Relaxed structures: I4/mmm WSi2(001) on Fm-3m ScSb(100)

8 cells of WSi2(001) on 5 of ScSb(100), with [1-10] along [01-3]; the film is strained by +2.5% and +2.5% in the plane and −0.8% along its normal. The learned potential PET-MAD placed the film on the substrate, for up to three pairs of terminations. DFT then relaxed up to 6 Å on each side of the interface, with the rest of the substrate held and the rest of the film rigid, and the same atoms of each slab alone.

The interface (20 Sb, 20 Sc, 48 Si and 24 W atoms), relaxed in r2SCAN+rVV10:
112
Lattice="4.152 8.3039 0 -8.3039 4.152 0 0 0 34.56" pbc="T T F"
Sb 0 0.005 6.561
Sb -4.152 4.157 6.561
Sb -0.001 4.157 6.561
Sb -4.152 8.309 6.561
Sb 0 8.309 6.561
Sc -2.079 2.085 6.859
Sc -6.231 6.237 6.859
Sc -2.079 6.237 6.859
Sc 2.073 6.237 6.859
Sc -2.079 10.389 6.859
Sc 0.001 0.003 9.596
Sc -4.151 4.155 9.596
Sc 0.001 4.155 9.596
Sc -4.151 8.307 9.596
Sc 0.001 8.307 9.596
Sb -2.076 2.079 9.687
Sb -6.228 6.231 9.687
Sb -2.076 6.231 9.687
Sb 2.076 6.231 9.687
Sb -2.076 10.383 9.687
Sc -2.062 2.075 12.562
Sb -8.289 4.147 12.567
Sb -4.161 4.14 12.56
Sb 0 4.155 12.573
Sc -6.224 6.248 12.562
Sc -2.079 6.218 12.56
Sc 2.061 6.235 12.56
Sb -4.144 8.323 12.571
Sb -0.017 8.317 12.565
Sc -2.078 10.383 12.686
Sc -0.089 0.091 15.501
Sb -2.136 2.132 15.469
Sc -4.071 4.245 15.483
Sb -6.278 6.176 15.469
Sb 2.13 6.185 15.463
Sb -2.028 6.286 15.463
Sc -4.235 8.223 15.513
Sc 0.085 8.227 15.499
Sc -0.001 4.157 15.575
Sb -2.07 10.39 15.943
Si -1.024 2.122 17.888
Si -5.239 4.173 17.885
Si -2.017 5.209 17.889
Si 1.061 6.199 17.888
Si -6.245 7.275 17.888
Si -3.015 8.308 17.887
Si 0.03 9.422 17.886
Si -4.137 11.35 17.887
W 0.018 4.161 19.032
W -3.1 3.152 19.099
W -7.271 5.194 19.097
W -4.129 6.239 19.149
W -0.988 7.284 19.1
W 2.1 8.313 19.149
W -5.163 9.324 19.098
W -2.054 10.392 19.121
Si -1.05 2.092 20.386
Si -5.172 4.177 20.38
Si -2.049 5.234 20.387
Si 1.093 6.232 20.387
Si -6.213 7.242 20.386
Si -3.088 8.301 20.381
Si 0.037 9.356 20.381
Si -4.143 11.424 20.381
Si -3.102 3.128 21.676
Si 0.021 4.162 21.678
Si -7.249 5.191 21.675
Si -4.13 6.238 21.678
Si -1.012 7.285 21.676
Si 2.098 8.314 21.678
Si -5.159 9.348 21.676
Si -2.054 10.39 21.679
W -1.016 2.086 22.966
W -5.168 4.162 22.966
W -2.054 5.2 22.966
W 1.06 6.238 22.966
W -6.206 7.276 22.966
W -3.092 8.314 22.966
W 0.022 9.352 22.966
W -4.13 11.428 22.966
Si -3.092 3.123 24.234
Si 0.022 4.161 24.234
Si -7.244 5.199 24.234
Si -4.13 6.237 24.234
Si -1.016 7.275 24.234
Si 2.098 8.313 24.234
Si -5.168 9.351 24.234
Si -2.054 10.389 24.234
Si -1.017 2.083 25.523
Si -5.169 4.159 25.523
Si -2.055 5.197 25.523
Si 1.059 6.235 25.523
Si -6.207 7.273 25.523
Si -3.093 8.311 25.523
Si 0.021 9.349 25.523
Si -4.131 11.425 25.523
W -3.094 3.122 26.785
W 0.02 4.16 26.785
W -7.246 5.198 26.785
W -4.132 6.236 26.785
W -1.018 7.274 26.785
W 2.096 8.312 26.785
W -5.17 9.35 26.785
W -2.056 10.387 26.785
Si -1.016 2.082 27.998
Si -5.168 4.158 27.998
Si -2.055 5.196 27.998
Si 1.059 6.234 27.998
Si -6.207 7.272 27.998
Si -3.092 8.31 27.998
Si 0.022 9.348 27.998
Si -4.13 11.424 27.998

The strained slab of I4/mmm WSi2(001) alone (48 Si and 24 W atoms), relaxed in r2SCAN+rVV10:
72
Lattice="4.152 8.3039 0 -8.3039 4.152 0 0 0 24" pbc="T T F"
Si -1.018 2.088 6.97
Si -5.17 4.164 6.97
Si -2.056 5.202 6.97
Si 1.058 6.24 6.97
Si -6.208 7.278 6.97
Si -3.094 8.316 6.97
Si 0.02 9.354 6.97
Si -4.132 11.43 6.97
W -3.094 3.126 8.164
W 0.02 4.164 8.164
W -7.246 5.202 8.164
W -4.132 6.24 8.164
W -1.018 7.278 8.164
W 2.096 8.316 8.164
W -5.17 9.354 8.164
W -2.056 10.392 8.164
Si -1.018 2.088 9.432
Si -5.17 4.164 9.432
Si -2.056 5.202 9.432
Si 1.058 6.24 9.432
Si -6.208 7.278 9.432
Si -3.094 8.316 9.432
Si 0.02 9.354 9.432
Si -4.132 11.43 9.432
Si -3.094 3.127 10.711
Si 0.02 4.165 10.711
Si -7.246 5.203 10.711
Si -4.132 6.24 10.711
Si -1.018 7.279 10.711
Si 2.096 8.316 10.711
Si -5.17 9.354 10.711
Si -2.056 10.393 10.711
W -1.018 2.089 12.002
W -5.17 4.165 12.002
W -2.056 5.203 12.002
W 1.058 6.241 12.002
W -6.208 7.279 12.002
W -3.094 8.317 12.002
W 0.02 9.355 12.002
W -4.132 11.431 12.002
Si -3.094 3.126 13.27
Si 0.02 4.164 13.27
Si -7.246 5.202 13.27
Si -4.132 6.24 13.27
Si -1.018 7.278 13.27
Si 2.096 8.316 13.27
Si -5.17 9.354 13.27
Si -2.056 10.392 13.27
Si -1.019 2.086 14.56
Si -5.171 4.162 14.56
Si -2.057 5.2 14.56
Si 1.057 6.238 14.56
Si -6.209 7.276 14.56
Si -3.095 8.314 14.56
Si 0.019 9.352 14.56
Si -4.133 11.428 14.56
W -3.096 3.124 15.821
W 0.018 4.162 15.821
W -7.248 5.2 15.821
W -4.134 6.238 15.821
W -1.02 7.276 15.821
W 2.094 8.314 15.821
W -5.172 9.352 15.821
W -2.058 10.39 15.821
Si -1.018 2.085 17.034
Si -5.17 4.161 17.034
Si -2.057 5.199 17.034
Si 1.058 6.237 17.034
Si -6.209 7.275 17.034
Si -3.095 8.313 17.034
Si 0.019 9.351 17.034
Si -4.133 11.427 17.034
